Relaxed structures from a DFT study of interstitial F in In2O3 (Ia-3)

They can include metastable forms and reference structures, such as a clean host or a free molecule. Learned potentials proposed many of the starting structures, and made any amorphous part.

A periodic cell (FIn64O96, charge -1), relaxed in DD-r2SCAN (23.2% exact exchange):
161
Lattice="-10.079 0 10.079 -10.079 0 -10.079 0 -10.079 -10.079" pbc="T T T"
O -8.89 -8.974 -16.674
O -11.636 -8.892 -16.219
In -10.08 -7.565 -15.462
In -7.561 -9.737 -15.119
O -13.539 -8.89 -14.021
O -8.979 -8.522 -13.931
O -11.177 -6.619 -13.929
O -6.267 -8.979 -13.554
In -12.593 -7.566 -12.605
In -7.562 -7.56 -12.601
In -10.424 -5.052 -12.6
O -11.268 -8.982 -11.658
O -8.887 -6.146 -11.64
O -14.011 -8.519 -11.277
O -3.923 -8.524 -11.283
O -6.147 -6.596 -11.27
O -8.522 -8.892 -11.187
O -11.64 -6.239 -11.187
O -11.183 -3.518 -11.243
In -10.075 -7.559 -10.436
In -12.598 -9.734 -10.091
In -2.531 -9.746 -10.066
In -7.558 -5.379 -10.076
In -12.591 -4.706 -10.067
In -5.034 -7.562 -9.751
In -15.13 -7.567 -9.745
In -10.077 -2.52 -9.743
O -16.693 -8.89 -8.977
O -6.603 -8.887 -8.972
O -11.193 -8.512 -8.95
O -13.582 -6.222 -8.988
O -3.484 -6.231 -8.971
O -8.524 -3.853 -8.968
O -11.64 -1.196 -8.967
O -1.101 -8.515 -8.851
O -8.972 -6.597 -8.896
O -14.017 -3.482 -8.881
O -13.955 -8.975 -8.557
O -3.857 -8.972 -8.522
O -16.316 -6.142 -8.521
O -6.227 -6.149 -8.522
O -11.269 -3.938 -8.505
O -8.893 -1.107 -8.518
In -10.444 -10.068 -7.579
In -5.386 -10.073 -7.558
In -17.643 -7.56 -7.559
In -2.52 -7.562 -7.556
In -12.618 -7.541 -7.601
In -14.79 -5.032 -7.557
In -4.7 -5.037 -7.561
In -12.599 -2.52 -7.555
In -7.56 -2.519 -7.558
In -10.421 -0.001 -7.558
In -7.576 -7.557 -7.549
In -9.741 -5.052 -7.545
O -8.918 -8.975 -6.591
O -11.277 -6.159 -6.595
O -1.188 -6.148 -6.596
O -16.317 -3.924 -6.594
O -6.226 -3.929 -6.595
O -13.932 -1.1 -6.598
O -11.733 -8.916 -6.329
O -16.231 -8.519 -6.236
O -6.142 -8.514 -6.234
O -14.031 -6.574 -6.239
O -3.933 -6.601 -6.232
O -8.972 -3.479 -6.225
O -11.184 -1.556 -6.228
O -18.599 -6.227 -6.139
O -8.529 -6.227 -6.146
O -3.483 -3.857 -6.146
O -13.569 -3.839 -6.142
O -6.601 -1.186 -6.146
In -15.122 -2.513 -5.378
In -5.027 -2.506 -5.378
In -10.123 -7.612 -5.346
In -7.54 -9.714 -5.028
In -12.598 -5.365 -5.039
In -2.521 -5.397 -5.043
In -17.64 -4.693 -5.033
In -7.56 -4.703 -5.042
In -12.594 -0.344 -5.039
In -5.028 -7.561 -4.694
In -15.132 -7.549 -4.706
In -10.079 -2.519 -4.697
F -11.145 -9.013 -3.973
O -13.67 -8.898 -3.956
O -8.79 -8.425 -3.875
O -11.162 -6.489 -3.858
O -16.676 -6.222 -3.932
O -6.562 -6.203 -3.936
O -1.567 -3.911 -3.926
O -11.644 -3.812 -3.939
O -14.01 -1.557 -3.852
O -8.524 -1.189 -3.934
O -16.225 -3.477 -3.847
O -6.142 -3.466 -3.85
O -3.921 -1.556 -3.842
O -6.168 -8.966 -3.473
O -13.915 -6.156 -3.484
O -3.841 -6.148 -3.479
O -18.963 -3.938 -3.474
O -8.883 -3.928 -3.479
O -11.266 -1.101 -3.482
In -9.773 -10.036 -2.572
In -12.531 -7.627 -2.587
In -7.518 -7.54 -2.5
In -15.447 -5.045 -2.522
In -10.412 -5.027 -2.509
In -5.374 -5.028 -2.527
In -2.539 -2.562 -2.5
In -17.648 -2.504 -2.517
In -12.597 -2.517 -2.52
In -7.559 -2.516 -2.52
In -14.761 -0.004 -2.519
In -9.736 0 -2.525
In -4.714 0 -2.52
O -13.928 -3.933 -1.556
O -16.301 -1.107 -1.557
O -8.879 -6.127 -1.534
O -3.857 -3.95 -1.537
O -6.241 -1.103 -1.55
O -11.261 -8.996 -1.449
O -6.13 -6.577 -1.183
O -11.187 -3.483 -1.183
O -19.052 -1.55 -1.187
O -8.979 -1.559 -1.187
O -8.523 -8.882 -1.119
O -11.635 -6.244 -1.116
O -16.675 -3.853 -1.109
O -6.597 -3.843 -1.102
O -13.557 -1.193 -1.106
O -3.505 -1.201 -1.087
In -10.079 -7.56 -0.325
In -15.122 -2.522 -0.339
In -5.047 -2.518 -0.329
In -7.562 -5.369 0.008
In -12.597 -4.712 -0.005
In -17.653 -0.339 -0.012
In -7.567 -0.339 0.004
In -10.086 -2.519 0.347
O -8.524 -3.841 1.116
O -11.645 -1.195 1.102
O -8.977 -6.59 1.201
O -14.01 -3.483 1.187
O -16.23 -1.556 1.187
O -6.156 -1.555 1.199
O -11.272 -3.933 1.563
O -8.9 -1.1 1.558
In -9.741 -5.036 2.527
In -12.601 -2.51 2.536
In -7.574 -2.506 2.534
In -15.455 -0.003 2.52
O -13.931 -1.107 3.49
O -8.979 -3.482 3.86
O -11.184 -1.552 3.878
O -6.597 -1.18 3.94
In -12.547 -0.307 5.083
In -10.091 -2.54 5.405
O -8.527 -1.162 6.145
O -11.243 -1.29 6.694

A periodic cell (FIn64O96, net moment 1 μB), relaxed in r2SCAN:
161
Lattice="-10.1569 0 10.1569 -10.1569 0 -10.1569 0 -10.1569 -10.1569" pbc="T T T"
O -8.959 -9.036 -16.806
O -11.726 -8.965 -16.352
In -10.158 -7.623 -15.582
In -7.623 -9.814 -15.235
O -13.643 -8.959 -14.125
O -9.044 -8.588 -14.04
O -11.265 -6.656 -14.04
O -6.294 -9.046 -13.665
In -4.745 -10.155 -12.7
In -12.692 -7.617 -12.699
In -7.618 -7.621 -12.697
In -10.499 -5.087 -12.704
O -11.355 -9.045 -11.75
O -8.954 -6.193 -11.733
O -14.116 -8.58 -11.358
O -3.951 -8.603 -11.366
O -6.19 -6.657 -11.354
O -11.273 -3.527 -11.353
O -8.586 -8.962 -11.279
O -11.726 -6.272 -11.274
In -10.149 -7.617 -10.52
In -12.693 -9.81 -10.16
In -2.532 -9.835 -10.171
In -7.614 -5.425 -10.153
In -12.684 -4.74 -10.134
In -15.246 -7.62 -9.818
In -5.077 -7.629 -9.818
In -10.147 -2.536 -9.819
O -13.694 -6.256 -9.063
O -16.817 -8.951 -9.036
O -6.659 -8.959 -9.034
O -11.273 -8.58 -9.015
O -9.041 -6.652 -8.963
O -3.508 -6.285 -9.046
O -8.589 -3.887 -9.037
O -11.725 -1.207 -9.048
O -1.114 -8.592 -8.948
O -14.124 -3.5 -8.95
O -3.883 -9.054 -8.602
O -14.056 -9.032 -8.608
O -16.441 -6.188 -8.584
O -6.277 -6.203 -8.586
O -11.351 -3.964 -8.585
O -8.959 -1.118 -8.569
In -12.705 -7.561 -7.687
In -15.603 -10.145 -7.636
In -10.522 -10.146 -7.625
In -5.425 -10.15 -7.613
In -17.78 -7.608 -7.611
In -7.634 -7.617 -7.607
In -2.539 -7.63 -7.625
In -14.909 -5.062 -7.611
In -9.812 -5.091 -7.606
In -4.739 -5.088 -7.624
In -12.696 -2.537 -7.614
In -7.622 -2.545 -7.614
In -10.501 -0.002 -7.617
O -1.197 -6.202 -6.654
O -8.988 -9.053 -6.628
O -11.359 -6.189 -6.643
O -6.279 -3.969 -6.647
O -16.446 -3.948 -6.643
O -14.039 -1.109 -6.648
O -11.817 -8.92 -6.373
O -16.358 -8.583 -6.277
O -6.196 -8.578 -6.277
O -3.96 -6.659 -6.284
O -14.139 -6.626 -6.29
O -9.04 -3.513 -6.272
O -11.271 -1.575 -6.277
O -18.745 -6.265 -6.184
O -8.602 -6.289 -6.186
O -13.669 -3.871 -6.189
O -3.517 -3.891 -6.194
O -6.651 -1.196 -6.192
In -10.196 -7.69 -5.395
In -15.235 -2.53 -5.418
In -5.081 -2.543 -5.435
In -7.599 -9.789 -5.062
In -12.7 -5.427 -5.083
In -2.539 -5.443 -5.091
In -17.774 -4.726 -5.072
In -7.622 -4.744 -5.084
In -12.689 -0.349 -5.078
In -15.258 -7.589 -4.742
In -5.063 -7.622 -4.734
In -10.156 -2.548 -4.735
F -11.097 -9.743 -4.142
O -13.737 -8.938 -3.989
O -16.812 -6.267 -3.956
O -6.618 -6.252 -3.97
O -11.72 -3.894 -3.96
O -1.593 -3.909 -3.97
O -8.591 -1.201 -3.964
O -8.9 -8.487 -3.873
O -11.276 -6.663 -3.885
O -16.349 -3.505 -3.877
O -6.172 -3.482 -3.873
O -14.109 -1.574 -3.878
O -3.876 -1.543 -3.925
O -6.229 -9.03 -3.494
O -14.032 -6.195 -3.506
O -3.873 -6.189 -3.508
O -19.111 -3.96 -3.501
O -8.95 -3.97 -3.508
O -11.349 -1.129 -3.511
In -12.674 -7.655 -2.561
In -9.711 -10.075 -2.504
In -7.571 -7.582 -2.52
In -15.571 -5.081 -2.534
In -10.497 -5.09 -2.541
In -5.435 -5.081 -2.547
In -2.668 -2.66 -2.532
In -17.761 -2.53 -2.532
In -12.687 -2.547 -2.539
In -7.626 -2.536 -2.539
In -14.867 -0.002 -2.537
In -9.815 -0.002 -2.546
O -14.032 -3.961 -1.57
O -16.407 -1.114 -1.567
O -6.286 -1.113 -1.572
O -11.328 -9.041 -1.526
O -8.954 -6.178 -1.55
O -3.918 -4.016 -1.521
O -6.184 -6.625 -1.185
O -11.267 -3.514 -1.191
O -19.134 -1.567 -1.158
O -9.048 -1.567 -1.191
O -8.545 -8.926 -1.079
O -11.73 -6.281 -1.126
O -16.796 -3.887 -1.113
O -6.661 -3.873 -1.115
O -13.644 -1.201 -1.11
O -3.545 -1.225 -1.123
In -10.16 -7.604 -0.326
In -15.225 -2.541 -0.341
In -5.109 -2.538 -0.317
In -7.625 -5.406 0.014
In -12.695 -4.744 -0.004
In -17.758 -0.35 0.016
In -7.63 -0.339 0.004
In -10.162 -2.539 0.35
O -8.59 -3.868 1.132
O -9.047 -6.637 1.212
O -14.115 -3.519 1.198
O -16.351 -1.578 1.2
O -6.215 -1.562 1.208
O -11.736 -1.202 1.15
O -11.354 -3.965 1.578
O -8.977 -1.108 1.58
In -9.814 -5.075 2.55
In -12.69 -2.561 2.555
In -7.632 -2.52 2.557
O -14.08 -1.139 3.449
O -9.056 -3.495 3.89
O -11.329 -1.553 3.988
O -6.648 -1.185 3.973
In -12.815 -0.233 4.935
In -10.145 -2.548 5.449
O -8.579 -1.169 6.206
O -11.105 -1.519 7.2

A periodic cell (FIn64O96, charge -1), relaxed in r2SCAN:
161
Lattice="-10.1569 0 10.1569 -10.1569 0 -10.1569 0 -10.1569 -10.1569" pbc="T T T"
O -8.96 -9.042 -16.804
O -11.728 -8.962 -16.346
In -10.158 -7.624 -15.582
In -7.619 -9.812 -15.236
O -13.643 -8.961 -14.128
O -9.047 -8.587 -14.04
O -11.265 -6.672 -14.039
O -6.314 -9.046 -13.657
In -12.69 -7.624 -12.702
In -7.621 -7.618 -12.698
In -10.506 -5.091 -12.698
O -11.354 -9.05 -11.75
O -8.957 -6.196 -11.731
O -14.117 -8.583 -11.363
O -3.952 -8.589 -11.369
O -6.196 -6.648 -11.355
O -8.587 -8.962 -11.275
O -11.731 -6.286 -11.275
O -11.271 -3.544 -11.329
In -10.153 -7.617 -10.518
In -12.695 -9.809 -10.169
In -7.616 -5.421 -10.153
In -2.551 -9.82 -10.143
In -12.688 -4.742 -10.145
In -15.248 -7.627 -9.819
In -5.074 -7.62 -9.825
In -10.155 -2.54 -9.817
O -13.686 -6.269 -9.057
O -16.823 -8.96 -9.044
O -6.656 -8.957 -9.04
O -11.28 -8.577 -9.02
O -9.04 -6.649 -8.966
O -3.509 -6.277 -9.039
O -8.589 -3.885 -9.035
O -14.123 -3.508 -8.952
O -11.731 -1.204 -9.035
O -1.112 -8.579 -8.922
O -14.064 -9.044 -8.622
O -3.889 -9.039 -8.586
O -16.441 -6.192 -8.586
O -6.274 -6.199 -8.587
O -11.354 -3.966 -8.569
O -8.964 -1.117 -8.582
In -12.716 -7.598 -7.66
In -5.429 -10.151 -7.616
In -10.525 -10.146 -7.638
In -17.779 -7.618 -7.617
In -7.634 -7.616 -7.607
In -2.539 -7.62 -7.615
In -14.903 -5.072 -7.615
In -9.816 -5.091 -7.603
In -4.736 -5.075 -7.619
In -12.696 -2.539 -7.614
In -7.619 -2.539 -7.617
In -10.503 -0.001 -7.616
O -14.041 -1.11 -6.65
O -8.988 -9.043 -6.642
O -11.363 -6.208 -6.648
O -1.195 -6.197 -6.648
O -16.442 -3.953 -6.647
O -6.273 -3.957 -6.647
O -11.825 -8.985 -6.379
O -16.357 -8.584 -6.282
O -6.19 -8.578 -6.281
O -3.962 -6.653 -6.278
O -14.138 -6.627 -6.286
O -9.04 -3.505 -6.272
O -11.272 -1.569 -6.275
O -18.742 -6.274 -6.188
O -8.595 -6.275 -6.193
O -13.672 -3.87 -6.191
O -3.509 -3.888 -6.195
O -6.653 -1.194 -6.196
In -10.201 -7.671 -5.389
In -15.239 -2.532 -5.42
In -5.066 -2.525 -5.42
In -7.598 -9.79 -5.067
In -12.696 -5.408 -5.078
In -2.54 -5.44 -5.082
In -17.776 -4.729 -5.072
In -7.618 -4.739 -5.081
In -12.691 -0.347 -5.078
In -15.249 -7.607 -4.741
In -5.067 -7.62 -4.73
In -10.157 -2.538 -4.733
F -11.229 -9.086 -4.007
O -13.774 -8.968 -3.985
O -16.807 -6.269 -3.96
O -6.614 -6.251 -3.965
O -1.581 -3.942 -3.955
O -11.736 -3.844 -3.967
O -8.589 -1.197 -3.963
O -8.856 -8.489 -3.906
O -11.25 -6.54 -3.889
O -16.353 -3.502 -3.878
O -6.192 -3.491 -3.881
O -14.117 -1.571 -3.883
O -3.95 -1.57 -3.872
O -6.216 -9.034 -3.498
O -14.024 -6.205 -3.51
O -3.872 -6.197 -3.504
O -19.112 -3.967 -3.499
O -8.954 -3.957 -3.505
O -11.352 -1.111 -3.508
In -9.847 -10.113 -2.592
In -12.628 -7.686 -2.607
In -7.576 -7.598 -2.519
In -15.567 -5.084 -2.541
In -10.494 -5.065 -2.528
In -5.416 -5.067 -2.548
In -2.559 -2.582 -2.519
In -17.785 -2.523 -2.537
In -12.694 -2.537 -2.539
In -7.618 -2.536 -2.539
In -14.875 -0.004 -2.538
In -9.81 0 -2.545
In -4.75 0 -2.539
O -14.037 -3.961 -1.569
O -16.427 -1.117 -1.57
O -6.287 -1.113 -1.563
O -11.346 -9.065 -1.461
O -8.949 -6.177 -1.548
O -3.888 -3.979 -1.549
O -6.178 -6.628 -1.19
O -11.275 -3.508 -1.19
O -19.199 -1.563 -1.196
O -9.047 -1.572 -1.195
O -8.588 -8.951 -1.129
O -11.726 -6.291 -1.127
O -16.806 -3.884 -1.12
O -6.649 -3.874 -1.113
O -13.661 -1.201 -1.116
O -3.53 -1.208 -1.098
In -10.157 -7.618 -0.328
In -15.239 -2.541 -0.343
In -5.086 -2.537 -0.332
In -7.62 -5.411 0.007
In -12.694 -4.748 -0.005
In -17.79 -0.342 -0.012
In -7.625 -0.342 0.004
In -10.164 -2.538 0.35
O -8.589 -3.872 1.126
O -11.737 -1.203 1.112
O -9.044 -6.642 1.209
O -14.116 -3.509 1.195
O -16.357 -1.569 1.194
O -6.205 -1.569 1.206
O -11.358 -3.962 1.577
O -8.97 -1.11 1.571
In -9.815 -5.075 2.547
In -15.575 -0.003 2.539
In -12.698 -2.529 2.556
In -7.632 -2.525 2.554
O -14.039 -1.116 3.516
O -9.047 -3.508 3.891
O -11.271 -1.565 3.909
O -6.649 -1.188 3.969
In -12.644 -0.31 5.123
In -10.169 -2.56 5.447
O -8.593 -1.17 6.193
O -11.329 -1.301 6.747

A periodic cell (FIn64O96, charge +1, net moment 2 μB), relaxed in HSEsol:
161
Lattice="-10.0584 0 10.0584 -10.0584 0 -10.0584 0 -10.0584 -10.0584" pbc="T T T"
In -10.399 -10.057 -17.608
O -8.875 -8.951 -16.634
O -11.612 -8.871 -16.2
In -10.065 -7.551 -15.422
In -7.555 -9.721 -15.088
O -13.492 -8.866 -13.96
O -8.969 -8.51 -13.884
O -11.159 -6.601 -13.876
O -6.227 -8.957 -13.544
In -7.535 -7.546 -12.578
In -10.395 -5.035 -12.58
In -12.576 -7.538 -12.539
O -8.856 -6.124 -11.618
O -11.236 -8.965 -11.484
O -3.909 -8.523 -11.288
O -6.125 -6.589 -11.252
O -11.168 -3.492 -11.256
O -8.498 -8.867 -11.163
O -13.981 -8.516 -11.233
O -11.596 -6.222 -11.137
In -10.014 -7.512 -10.416
In -2.501 -9.74 -10.089
In -7.528 -5.364 -10.057
In -12.634 -9.766 -10.019
In -12.558 -4.677 -10.041
In -5.02 -7.559 -9.74
In -15.121 -7.546 -9.732
In -10.053 -2.507 -9.736
O -16.661 -8.865 -8.957
O -6.587 -8.871 -8.955
O -13.579 -6.185 -8.999
O -3.476 -6.23 -8.965
O -8.513 -3.851 -8.959
O -11.611 -1.195 -8.965
O -11.167 -8.52 -8.854
O -1.102 -8.513 -8.877
O -8.962 -6.594 -8.873
O -13.984 -3.458 -8.868
O -3.839 -8.967 -8.54
O -13.928 -8.931 -8.514
O -16.289 -6.126 -8.508
O -6.218 -6.145 -8.514
O -11.245 -3.922 -8.503
O -8.874 -1.106 -8.5
In -15.473 -10.05 -7.566
In -2.512 -7.557 -7.56
In -12.654 -7.427 -7.604
In -14.781 -4.987 -7.556
In -4.693 -5.047 -7.552
In -5.361 -10.052 -7.548
In -17.618 -7.535 -7.541
In -7.543 -7.547 -7.539
In -9.722 -5.03 -7.537
In -12.57 -2.502 -7.539
In -7.554 -2.52 -7.549
O -8.899 -8.969 -6.567
O -11.258 -6.14 -6.586
O -1.188 -6.141 -6.578
O -16.288 -3.911 -6.574
O -6.221 -3.933 -6.592
O -13.896 -1.09 -6.577
O -11.682 -8.849 -6.448
O -16.204 -8.501 -6.225
O -6.126 -8.498 -6.222
O -3.919 -6.595 -6.225
O -14.022 -6.537 -6.237
O -8.955 -3.478 -6.217
O -11.158 -1.548 -6.209
O -18.57 -6.209 -6.122
O -8.515 -6.224 -6.145
O -3.483 -3.854 -6.135
O -13.54 -3.826 -6.135
O -6.587 -1.188 -6.133
In -10.06 -7.583 -5.358
In -15.084 -2.499 -5.363
In -5.037 -2.525 -5.395
In -7.508 -9.698 -5.02
In -12.578 -5.354 -5.034
In -2.515 -5.395 -5.036
In -17.602 -4.683 -5.028
In -7.544 -4.694 -5.041
In -12.562 -0.335 -5.026
In -15.123 -7.511 -4.708
In -5.003 -7.549 -4.687
In -10.052 -2.51 -4.688
F -10.991 -9.568 -4.209
O -13.591 -8.848 -4.01
O -8.798 -8.399 -3.853
O -11.161 -6.589 -3.871
O -16.649 -6.207 -3.922
O -6.547 -6.191 -3.945
O -1.568 -3.865 -3.937
O -11.599 -3.839 -3.928
O -3.835 -1.527 -3.901
O -8.511 -1.187 -3.921
O -16.193 -3.47 -3.845
O -6.108 -3.448 -3.842
O -13.968 -1.552 -3.839
O -6.161 -8.943 -3.47
O -13.894 -6.138 -3.491
O -3.829 -6.131 -3.466
O -18.925 -3.924 -3.474
O -8.859 -3.929 -3.484
O -11.243 -1.086 -3.453
In -12.546 -7.577 -2.559
In -9.617 -9.952 -2.517
In -7.491 -7.503 -2.504
In -15.419 -5.03 -2.52
In -10.39 -5.037 -2.526
In -5.383 -5.028 -2.53
In -2.641 -2.64 -2.516
In -17.594 -2.501 -2.516
In -12.566 -2.523 -2.517
In -7.546 -2.513 -2.521
In -14.729 -0.008 -2.515
In -9.714 -0.002 -2.497
In -4.692 0 -2.536
O -13.896 -3.929 -1.561
O -16.259 -1.104 -1.556
O -6.217 -1.1 -1.569
O -11.22 -8.952 -1.544
O -8.865 -6.116 -1.543
O -3.877 -3.978 -1.511
O -6.122 -6.557 -1.186
O -11.159 -3.484 -1.19
O -18.975 -1.541 -1.177
O -8.95 -1.55 -1.18
O -8.466 -8.835 -1.087
O -11.613 -6.222 -1.134
O -16.637 -3.847 -1.113
O -6.592 -3.832 -1.109
O -13.531 -1.21 -1.093
O -3.504 -1.214 -1.131
In -10.061 -7.53 -0.337
In -15.094 -2.53 -0.342
In -5.052 -2.511 -0.328
In -7.554 -5.355 0.003
In -12.576 -4.707 -0.017
In -17.599 -0.346 0
In -7.533 -0.338 -0.008
In -10.052 -2.536 0.328
O -8.506 -3.839 1.115
O -11.603 -1.196 1.145
O -8.964 -6.575 1.194
O -13.985 -3.497 1.179
O -16.2 -1.56 1.181
O -6.14 -1.546 1.188
O -11.245 -3.932 1.55
O -8.861 -1.123 1.545
In -9.722 -5.034 2.52
In -12.577 -2.558 2.515
In -7.536 -2.513 2.518
In -10.352 -0.092 2.541
O -13.942 -1.129 3.393
O -8.967 -3.463 3.835
O -11.221 -1.539 3.948
O -6.577 -1.178 3.923
In -12.706 -0.255 4.865
In -10.034 -2.541 5.383
O -8.508 -1.157 6.127
O -11.028 -1.447 7.062

A periodic cell (FIn64O96, net moment 1 μB), relaxed in HSEsol:
161
Lattice="-10.0584 0 10.0584 -10.0584 0 -10.0584 0 -10.0584 -10.0584" pbc="T T T"
O -8.871 -8.949 -16.64
O -11.61 -8.875 -16.192
In -10.06 -7.548 -15.429
In -7.55 -9.719 -15.088
O -13.514 -8.87 -13.988
O -8.958 -8.506 -13.902
O -11.155 -6.585 -13.902
O -6.235 -8.96 -13.535
In -4.699 -10.057 -12.577
In -12.569 -7.543 -12.575
In -7.545 -7.547 -12.574
In -10.398 -5.035 -12.578
O -11.247 -8.96 -11.633
O -8.865 -6.131 -11.617
O -3.912 -8.523 -11.258
O -8.505 -8.873 -11.169
O -13.981 -8.499 -11.249
O -6.129 -6.591 -11.246
O -11.611 -6.217 -11.163
O -11.167 -3.498 -11.242
In -10.051 -7.544 -10.418
In -12.571 -9.715 -10.06
In -2.507 -9.74 -10.073
In -7.541 -5.372 -10.055
In -12.558 -4.694 -10.035
In -5.027 -7.555 -9.725
In -15.097 -7.545 -9.723
In -10.051 -2.513 -9.727
O -13.561 -6.197 -8.974
O -3.476 -6.226 -8.96
O -8.508 -3.847 -8.951
O -11.61 -1.196 -8.961
O -16.651 -8.862 -8.95
O -6.591 -8.87 -8.949
O -11.163 -8.5 -8.925
O -1.102 -8.51 -8.859
O -8.954 -6.585 -8.875
O -13.987 -3.468 -8.861
O -3.843 -8.966 -8.521
O -13.918 -8.946 -8.525
O -16.283 -6.127 -8.503
O -6.217 -6.142 -8.506
O -11.242 -3.925 -8.5
O -8.872 -1.107 -8.488
In -15.453 -10.046 -7.563
In -2.515 -7.556 -7.551
In -12.581 -7.488 -7.61
In -4.693 -5.039 -7.551
In -5.371 -10.051 -7.54
In -10.419 -10.047 -7.55
In -17.608 -7.534 -7.537
In -7.559 -7.543 -7.535
In -14.764 -5.012 -7.538
In -9.717 -5.041 -7.534
In -12.572 -2.512 -7.539
In -7.549 -2.52 -7.541
In -10.398 -0.002 -7.543
O -8.897 -8.965 -6.564
O -11.25 -6.127 -6.577
O -1.187 -6.14 -6.587
O -16.288 -3.911 -6.576
O -6.22 -3.931 -6.581
O -13.901 -1.097 -6.581
O -11.692 -8.83 -6.304
O -16.198 -8.502 -6.218
O -6.134 -8.497 -6.218
O -14.002 -6.56 -6.23
O -3.922 -6.591 -6.225
O -8.953 -3.48 -6.213
O -11.161 -1.556 -6.218
O -18.565 -6.206 -6.123
O -8.52 -6.229 -6.127
O -3.485 -3.851 -6.134
O -13.539 -3.831 -6.127
O -6.584 -1.186 -6.131
In -15.087 -2.505 -5.364
In -5.032 -2.519 -5.383
In -10.095 -7.609 -5.346
In -7.526 -9.695 -5.015
In -12.577 -5.373 -5.033
In -2.514 -5.387 -5.041
In -17.601 -4.681 -5.023
In -7.548 -4.698 -5.035
In -12.566 -0.344 -5.028
In -15.111 -7.515 -4.697
In -5.014 -7.548 -4.689
In -10.058 -2.523 -4.69
F -11.004 -9.683 -4.083
O -13.608 -8.85 -3.952
O -16.647 -6.208 -3.918
O -6.552 -6.193 -3.934
O -11.604 -3.854 -3.923
O -1.576 -3.863 -3.934
O -3.836 -1.526 -3.886
O -8.51 -1.191 -3.926
O -8.82 -8.408 -3.836
O -11.165 -6.597 -3.846
O -16.19 -3.473 -3.838
O -6.111 -3.45 -3.834
O -13.974 -1.556 -3.839
O -6.172 -8.943 -3.464
O -13.894 -6.134 -3.474
O -3.834 -6.128 -3.476
O -18.926 -3.921 -3.47
O -8.861 -3.932 -3.477
O -11.241 -1.117 -3.48
In -9.607 -9.97 -2.476
In -12.55 -7.582 -2.537
In -7.498 -7.507 -2.498
In -15.419 -5.032 -2.51
In -10.395 -5.04 -2.517
In -5.383 -5.032 -2.522
In -2.647 -2.639 -2.506
In -17.589 -2.506 -2.508
In -12.564 -2.522 -2.515
In -7.552 -2.511 -2.514
In -14.725 -0.001 -2.512
In -9.72 -0.002 -2.521
O -13.894 -3.923 -1.553
O -16.249 -1.103 -1.55
O -6.226 -1.102 -1.555
O -11.217 -8.951 -1.509
O -8.866 -6.117 -1.533
O -3.881 -3.98 -1.502
O -6.123 -6.559 -1.176
O -11.157 -3.481 -1.182
O -8.961 -1.55 -1.181
O -8.46 -8.835 -1.065
O -11.614 -6.22 -1.115
O -16.631 -3.848 -1.102
O -6.595 -3.833 -1.103
O -18.948 -1.55 -1.148
O -13.514 -1.191 -1.098
O -3.513 -1.215 -1.113
In -10.062 -7.529 -0.321
In -15.078 -2.516 -0.338
In -5.059 -2.514 -0.313
In -7.551 -5.353 0.013
In -12.572 -4.698 -0.005
In -17.585 -0.347 0.017
In -7.555 -0.335 0.003
In -10.063 -2.514 0.345
O -8.508 -3.829 1.12
O -11.619 -1.192 1.139
O -8.959 -6.57 1.201
O -13.98 -3.488 1.187
O -16.192 -1.561 1.189
O -6.153 -1.544 1.198
O -11.246 -3.927 1.559
O -8.888 -1.097 1.562
In -9.719 -5.026 2.524
In -12.567 -2.537 2.528
In -7.557 -2.496 2.531
O -13.944 -1.128 3.415
O -8.967 -3.465 3.848
O -11.219 -1.537 3.946
O -6.581 -1.176 3.934
In -12.698 -0.227 4.879
In -10.044 -2.523 5.39
O -8.5 -1.16 6.144
O -10.987 -1.509 7.148
